Relaxed structures from a DFT study of SiH3 adsorbed on bare Si(100), with buckled dimers (p(2×2))

They can include metastable forms and reference structures, such as a clean host or a free molecule. Learned potentials proposed many of the starting structures, and made any amorphous part.

A slab (H19Si57, net moment 1 μB), relaxed in r2SCAN+rVV10 with the first 32 atoms held:
76
Lattice="10.8715 0 0 0 10.8715 0 0 0 26" pbc="T T F"
H 0.814 0.797 5.007
H 6.227 0.815 5
H 1.92 1.904 5.007
H 7.338 1.927 5
H 3.515 3.532 5.007
H 8.969 3.509 5
H 4.622 4.638 5.007
H 10.08 4.62 5
H 6.25 6.233 5.007
H 0.791 6.251 5
H 7.356 7.339 5.007
H 1.903 7.362 5
H 3.533 8.945 5
H 8.951 8.968 5.007
H 4.644 10.056 5
H 10.057 10.074 5.007
Si 0 0 5.929
Si 5.436 0 5.929
Si 2.718 2.718 5.929
Si 8.154 2.718 5.929
Si 0 5.436 5.929
Si 5.436 5.436 5.929
Si 2.718 8.154 5.929
Si 8.154 8.154 5.929
Si 4.077 1.359 7.287
Si 9.513 1.359 7.287
Si 1.359 4.077 7.287
Si 6.795 4.077 7.287
Si 4.077 6.795 7.287
Si 9.513 6.795 7.287
Si 1.359 9.513 7.287
Si 6.795 9.513 7.287
Si 8.143 0.012 8.645
Si 5.476 2.682 8.643
Si 10.826 2.764 8.642
Si 2.706 5.447 8.645
Si 8.172 5.418 8.642
Si 0.037 8.114 8.644
Si 5.396 8.194 8.641
Si 2.726 10.864 8.644
Si 1.335 1.383 9.902
Si 4.095 4.061 9.914
Si 6.782 6.808 9.894
Si 9.529 9.495 9.915
Si 6.819 1.35 10.091
Si 9.497 4.093 10.105
Si 1.368 6.771 10.091
Si 4.059 9.53 10.09
Si 0.002 0.003 11.234
Si 2.715 2.716 11.234
Si 5.468 5.419 11.223
Si 8.171 8.121 11.223
Si 5.432 0.013 11.485
Si 8.155 2.716 11.514
Si 0.003 5.434 11.514
Si 2.705 8.158 11.484
Si 4.176 6.746 12.704
Si 6.844 9.414 12.704
Si 9.672 1.367 12.772
Si 4.076 1.501 12.76
Si 1.351 3.917 12.772
Si 6.672 4.104 12.757
Si 9.486 6.918 12.757
Si 1.218 9.514 12.76
Si 2.021 0.697 13.496
Si 3.424 4.685 13.487
Si 8.906 10.166 13.488
Si 7.666 5.924 13.85
Si 5.98 7.61 13.961
Si 0.449 2.27 14.232
Si 5.018 3.15 14.185
Si 10.44 8.572 14.185
H 4.21 9.386 15.842
Si 5.247 8.34 16.056
H 4.644 7.219 16.821
H 6.368 8.929 16.831

A slab (H19Si57, net moment 1 μB), relaxed in r2SCAN+rVV10 with the first 32 atoms held:
76
Lattice="10.8715 0 0 0 10.8715 0 0 0 26" pbc="T T F"
H 0.814 0.797 5.007
H 6.227 0.815 5
H 1.92 1.904 5.007
H 7.338 1.927 5
H 3.515 3.532 5.007
H 8.969 3.509 5
H 4.622 4.638 5.007
H 10.08 4.62 5
H 6.25 6.233 5.007
H 0.791 6.251 5
H 7.356 7.339 5.007
H 1.903 7.362 5
H 3.533 8.945 5
H 8.951 8.968 5.007
H 4.644 10.056 5
H 10.057 10.074 5.007
Si 0 0 5.929
Si 5.436 0 5.929
Si 2.718 2.718 5.929
Si 8.154 2.718 5.929
Si 0 5.436 5.929
Si 5.436 5.436 5.929
Si 2.718 8.154 5.929
Si 8.154 8.154 5.929
Si 4.077 1.359 7.287
Si 9.513 1.359 7.287
Si 1.359 4.077 7.287
Si 6.795 4.077 7.287
Si 4.077 6.795 7.287
Si 9.513 6.795 7.287
Si 1.359 9.513 7.287
Si 6.795 9.513 7.287
Si 8.144 0.011 8.645
Si 5.478 2.68 8.644
Si 10.825 2.765 8.642
Si 2.707 5.446 8.645
Si 8.169 5.421 8.644
Si 0.038 8.112 8.644
Si 5.394 8.196 8.639
Si 2.727 10.863 8.644
Si 1.335 1.383 9.901
Si 4.097 4.063 9.914
Si 6.777 6.813 9.897
Si 9.527 9.492 9.914
Si 6.821 1.349 10.093
Si 9.496 4.093 10.106
Si 1.37 6.769 10.093
Si 4.06 9.53 10.091
Si 0.003 0.003 11.232
Si 2.716 2.716 11.232
Si 5.469 5.418 11.227
Si 8.172 8.12 11.227
Si 5.431 0.013 11.486
Si 8.152 2.718 11.517
Si 0 5.437 11.517
Si 2.705 8.159 11.486
Si 4.167 6.748 12.72
Si 6.842 9.423 12.72
Si 9.672 1.366 12.77
Si 4.08 1.505 12.76
Si 1.352 3.917 12.77
Si 6.678 4.118 12.756
Si 9.471 6.911 12.757
Si 1.213 9.51 12.759
Si 2.025 0.693 13.493
Si 3.428 4.679 13.493
Si 8.91 10.162 13.494
Si 7.708 5.881 13.949
Si 6.014 7.576 13.9
Si 0.455 2.262 14.224
Si 5.029 3.149 14.186
Si 10.44 8.56 14.185
H 9.29 4.29 16.166
Si 8.239 5.342 16.162
H 7.034 4.832 16.864
H 8.747 6.543 16.872

A slab (H19Si57, net moment 1 μB), relaxed in r2SCAN+rVV10 with the first 32 atoms held:
76
Lattice="10.8715 0 0 0 10.8715 0 0 0 26" pbc="T T F"
H 0.814 0.797 5.007
H 6.227 0.815 5
H 1.92 1.904 5.007
H 7.338 1.927 5
H 3.515 3.532 5.007
H 8.969 3.509 5
H 4.622 4.638 5.007
H 10.08 4.62 5
H 6.25 6.233 5.007
H 0.791 6.251 5
H 7.356 7.339 5.007
H 1.903 7.362 5
H 3.533 8.945 5
H 8.951 8.968 5.007
H 4.644 10.056 5
H 10.057 10.074 5.007
Si 0 0 5.929
Si 5.436 0 5.929
Si 2.718 2.718 5.929
Si 8.154 2.718 5.929
Si 0 5.436 5.929
Si 5.436 5.436 5.929
Si 2.718 8.154 5.929
Si 8.154 8.154 5.929
Si 4.077 1.359 7.287
Si 9.513 1.359 7.287
Si 1.359 4.077 7.287
Si 6.795 4.077 7.287
Si 4.077 6.795 7.287
Si 9.513 6.795 7.287
Si 1.359 9.513 7.287
Si 6.795 9.513 7.287
Si 8.144 0.011 8.645
Si 5.478 2.681 8.644
Si 10.825 2.764 8.641
Si 2.707 5.446 8.645
Si 8.169 5.421 8.645
Si 0.038 8.112 8.644
Si 5.394 8.196 8.639
Si 2.727 10.863 8.644
Si 1.335 1.383 9.9
Si 4.097 4.063 9.914
Si 6.777 6.814 9.897
Si 9.527 9.493 9.914
Si 6.821 1.349 10.093
Si 9.496 4.093 10.105
Si 1.369 6.769 10.093
Si 4.06 9.53 10.09
Si 0.003 0.003 11.231
Si 2.716 2.716 11.231
Si 5.469 5.418 11.227
Si 8.172 8.121 11.226
Si 5.43 0.014 11.485
Si 8.153 2.718 11.517
Si 0 5.437 11.516
Si 2.705 8.159 11.485
Si 4.166 6.748 12.72
Si 6.842 9.424 12.719
Si 9.672 1.366 12.769
Si 4.08 1.506 12.758
Si 1.352 3.918 12.769
Si 6.678 4.118 12.757
Si 9.471 6.912 12.755
Si 1.212 9.51 12.758
Si 2.026 0.692 13.494
Si 3.427 4.68 13.494
Si 8.91 10.164 13.495
Si 7.708 5.883 13.948
Si 6.014 7.577 13.898
Si 0.456 2.262 14.223
Si 5.028 3.15 14.185
Si 10.44 8.561 14.184
H 9.306 4.323 16.177
Si 8.241 5.36 16.165
H 7.041 4.839 16.867
H 8.73 6.573 16.868

A slab (H19Si57, net moment 1 μB), relaxed in r2SCAN+rVV10 with the first 32 atoms held:
76
Lattice="10.8715 0 0 0 10.8715 0 0 0 26" pbc="T T F"
H 0.814 0.797 5.007
H 6.227 0.815 5
H 1.92 1.904 5.007
H 7.338 1.927 5
H 3.515 3.532 5.007
H 8.969 3.509 5
H 4.622 4.638 5.007
H 10.08 4.62 5
H 6.25 6.233 5.007
H 0.791 6.251 5
H 7.356 7.339 5.007
H 1.903 7.362 5
H 3.533 8.945 5
H 8.951 8.968 5.007
H 4.644 10.056 5
H 10.057 10.074 5.007
Si 0 0 5.929
Si 5.436 0 5.929
Si 2.718 2.718 5.929
Si 8.154 2.718 5.929
Si 0 5.436 5.929
Si 5.436 5.436 5.929
Si 2.718 8.154 5.929
Si 8.154 8.154 5.929
Si 4.077 1.359 7.287
Si 9.513 1.359 7.287
Si 1.359 4.077 7.287
Si 6.795 4.077 7.287
Si 4.077 6.795 7.287
Si 9.513 6.795 7.287
Si 1.359 9.513 7.287
Si 6.795 9.513 7.287
Si 8.143 0.012 8.645
Si 5.476 2.682 8.644
Si 10.826 2.764 8.642
Si 2.706 5.447 8.645
Si 8.172 5.418 8.642
Si 0.037 8.113 8.644
Si 5.396 8.194 8.641
Si 2.727 10.863 8.645
Si 1.335 1.383 9.903
Si 4.095 4.061 9.914
Si 6.782 6.807 9.896
Si 9.529 9.495 9.914
Si 6.818 1.35 10.092
Si 9.497 4.093 10.105
Si 1.369 6.772 10.092
Si 4.06 9.53 10.091
Si 0.002 0.003 11.234
Si 2.716 2.716 11.234
Si 5.468 5.418 11.223
Si 8.172 8.121 11.223
Si 5.432 0.012 11.486
Si 8.155 2.716 11.514
Si 0.003 5.434 11.514
Si 2.706 8.158 11.486
Si 4.176 6.745 12.706
Si 6.845 9.414 12.705
Si 9.672 1.367 12.772
Si 4.076 1.501 12.76
Si 1.351 3.917 12.772
Si 6.672 4.103 12.757
Si 9.487 6.918 12.757
Si 1.218 9.514 12.76
Si 2.022 0.696 13.498
Si 3.423 4.684 13.489
Si 8.906 10.167 13.489
Si 7.669 5.921 13.85
Si 5.983 7.606 13.959
Si 0.45 2.268 14.232
Si 5.018 3.149 14.187
Si 10.441 8.572 14.187
H 4.231 9.363 15.874
Si 5.275 8.319 16.067
H 4.69 7.188 16.831
H 6.408 8.904 16.827

A slab (H19Si57, net moment 1 μB), relaxed in r2SCAN+rVV10 with the first 32 atoms held:
76
Lattice="10.8715 0 0 0 10.8715 0 0 0 26" pbc="T T F"
H 0.814 0.797 5.007
H 6.227 0.815 5
H 1.92 1.904 5.007
H 7.338 1.927 5
H 3.515 3.532 5.007
H 8.969 3.509 5
H 4.622 4.638 5.007
H 10.08 4.62 5
H 6.25 6.233 5.007
H 0.791 6.251 5
H 7.356 7.339 5.007
H 1.903 7.362 5
H 3.533 8.945 5
H 8.951 8.968 5.007
H 4.644 10.056 5
H 10.057 10.074 5.007
Si 0 0 5.929
Si 5.436 0 5.929
Si 2.718 2.718 5.929
Si 8.154 2.718 5.929
Si 0 5.436 5.929
Si 5.436 5.436 5.929
Si 2.718 8.154 5.929
Si 8.154 8.154 5.929
Si 4.077 1.359 7.287
Si 9.513 1.359 7.287
Si 1.359 4.077 7.287
Si 6.795 4.077 7.287
Si 4.077 6.795 7.287
Si 9.513 6.795 7.287
Si 1.359 9.513 7.287
Si 6.795 9.513 7.287
Si 8.134 0.022 8.636
Si 5.469 2.688 8.639
Si 8.18 5.413 8.645
Si 2.699 5.451 8.639
Si 0.037 8.115 8.636
Si 5.404 8.185 8.648
Si 10.837 2.755 8.653
Si 2.725 10.861 8.652
Si 1.346 1.381 9.933
Si 4.072 4.057 9.904
Si 6.783 6.787 9.908
Si 9.527 9.508 9.887
Si 6.813 1.359 10.082
Si 9.508 4.093 10.114
Si 1.364 6.777 10.087
Si 4.065 9.524 10.094
Si 5.44 5.401 11.214
Si 8.188 8.133 11.193
Si 10.865 10.86 11.24
Si 2.712 2.73 11.263
Si 5.407 0.046 11.478
Si 8.143 2.723 11.51
Si 0.025 5.434 11.526
Si 2.696 8.162 11.486
Si 6.59 4.048 12.746
Si 4.072 6.64 12.688
Si 9.534 6.979 12.734
Si 6.904 9.503 12.664
Si 9.667 1.383 12.769
Si 4.096 1.543 12.791
Si 1.423 3.965 12.785
Si 1.216 9.52 12.767
Si 2.044 0.706 13.483
Si 8.962 10.178 13.514
Si 6.03 7.549 13.593
Si 7.719 5.864 13.752
Si 3.34 4.771 13.873
Si 0.476 2.278 14.168
Si 10.477 8.563 14.244
Si 5.044 3.127 14.306
H 5.865 7.744 15.252
Si 6.99 6.593 15.806
H 6.008 5.82 16.602
H 7.764 7.549 16.633

A slab (H19Si57, net moment 1 μB), relaxed in r2SCAN+rVV10 with the first 32 atoms held:
76
Lattice="10.8715 0 0 0 10.8715 0 0 0 26" pbc="T T F"
H 0.814 0.797 5.007
H 6.227 0.815 5
H 1.92 1.904 5.007
H 7.338 1.927 5
H 3.515 3.532 5.007
H 8.969 3.509 5
H 4.622 4.638 5.007
H 10.08 4.62 5
H 6.25 6.233 5.007
H 0.791 6.251 5
H 7.356 7.339 5.007
H 1.903 7.362 5
H 3.533 8.945 5
H 8.951 8.968 5.007
H 4.644 10.056 5
H 10.057 10.074 5.007
Si 0 0 5.929
Si 5.436 0 5.929
Si 2.718 2.718 5.929
Si 8.154 2.718 5.929
Si 0 5.436 5.929
Si 5.436 5.436 5.929
Si 2.718 8.154 5.929
Si 8.154 8.154 5.929
Si 4.077 1.359 7.287
Si 9.513 1.359 7.287
Si 1.359 4.077 7.287
Si 6.795 4.077 7.287
Si 4.077 6.795 7.287
Si 9.513 6.795 7.287
Si 1.359 9.513 7.287
Si 6.795 9.513 7.287
Si 8.147 0.009 8.648
Si 5.469 2.679 8.634
Si 10.842 2.751 8.645
Si 8.166 5.425 8.645
Si 2.699 5.454 8.636
Si 0.039 8.122 8.646
Si 5.395 8.191 8.645
Si 2.732 10.855 8.648
Si 1.355 1.375 9.921
Si 4.086 4.065 9.89
Si 6.776 6.808 9.913
Si 9.541 9.507 9.93
Si 6.796 1.336 10.076
Si 9.505 4.094 10.084
Si 1.374 6.785 10.089
Si 4.055 9.516 10.101
Si 2.726 2.727 11.223
Si 5.403 5.45 11.217
Si 8.153 8.155 11.24
Si 0.036 0 11.27
Si 8.137 2.721 11.457
Si 10.87 5.442 11.491
Si 2.718 8.136 11.514
Si 5.438 10.865 11.495
Si 9.57 1.329 12.736
Si 4.01 1.448 12.719
Si 1.453 4.016 12.717
Si 6.685 4.122 12.709
Si 4.197 6.739 12.757
Si 9.52 6.94 12.766
Si 6.782 9.358 12.77
Si 1.242 9.516 12.773
Si 7.443 6.181 13.488
Si 8.848 10.128 13.509
Si 2.258 0.44 13.893
Si 0.495 2.251 13.919
Si 4.897 3.242 13.967
Si 3.218 4.96 13.956
Si 5.84 7.707 14.191
Si 10.445 8.589 14.192
H 5.316 2.857 15.345
H 2.827 5.314 15.352
Si 1.376 1.329 15.855
H 0.304 0.276 16.042
